KRuF2Cl2 (P4/mmm)

This crystal was derived from KTiF2Cl2 (P4/mmm; itself a constructed crystal) by replacing Ti by Ru.

How was it computed?
Structure relaxed by r2SCAN in the program VASP. Relaxed separately: PBEsol (Quantum ESPRESSO) and the machine-learned potential MACE-MPA-0.

Computing times, on virtual CPUs of a shared AMD EPYC server
Method | k-points | One run
r2SCAN (VASP) | 10×10×5 | not given
r2SCAN (GPAW) | 10×10×5 | 5.4 min on 8 CPUs
PBEsol (Quantum ESPRESSO) | 10×10×5 | not given
mBEEF (VASP) | 10×10×5 | not given
HSE06 (VASP) | 6×6×3 | not given
MACE-MPA-0 | n/a | under 1 s on 1 CPU
PBEsol+DMFT (w2dynamics) | 10×10×6 | not given
One run is the wall time to compute the 6-atom cell from scratch, at fixed geometry with those k-points, plus any analysis of its bands, orbitals and charges, which differs between methods. DMFT's k-points and times are for primitive cells, which can have fewer atoms, and one run covers its bands and all the iterations of its loop.

A machine-learned potential finds that this structure, once disturbed, distorts and gains at least 19 meV per atom. r2SCAN tends to overstate a metal's moments. r2SCAN often misses the gap of magnetic compounds like this one. Bulk KRuF2Cl2 was computed with parallel spins. At its relaxed geometry under PBEsol, one antiparallel start ends about 35 meV per magnetic atom higher, and no other order was tried. That test may not hold for r2SCAN, which finds much larger moments.

What does the calculation predict?
Property | r2SCAN | PBEsol | MACE-MPA-0
Formation energy (eV/atom) | −1.688 | −1.441 | n/a
Spin moment per atom (μB) | 0.17 | 0.18 | n/a
Volume per atom (Å³) | 21.00 | 20.44 | 21.74
Bulk modulus (GPa) | n/a | n/a | 49

It has no band gap in r2SCAN, and the states at the Fermi level are mainly Ru d. Dynamical mean-field theory (PBEsol+DMFT in w2dynamics; U = 4.8 eV and J = 0.62 eV on Ru d; a static U of 4 eV on Cl p and 12 eV on F p) describes the paramagnet at 600 K. Such results depend on U and J, and a gap is typically 0.6 eV off. The paramagnet is an insulator, whose states are 85% Ru d just below the gap and 89% just above. It has a gap of about 0.9 eV and unscreened d moments of up to 1.0 μB.

What is known of its stability?
At 0 K, MACE-MPA-0 finds it unstable, with imaginary vibration in a supercell of 24 atoms (down to 97i cm⁻¹).

Where are the atoms?
data_KRuF2Cl2
_symmetry_space_group_name_H-M 'P4/mmm'
_symmetry_Int_Tables_number 123
_cell_length_a 3.981
_cell_length_b 3.981
_cell_length_c 7.951
_cell_angle_alpha 90
_cell_angle_beta 90
_cell_angle_gamma 90
loop_
_atom_site_label
_atom_site_fract_x
_atom_site_fract_y
_atom_site_fract_z
F1 0 0.5 0.5
Cl1 0.5 0.5 0.2029
K1 0 0 0
Ru1 0.5 0.5 0.5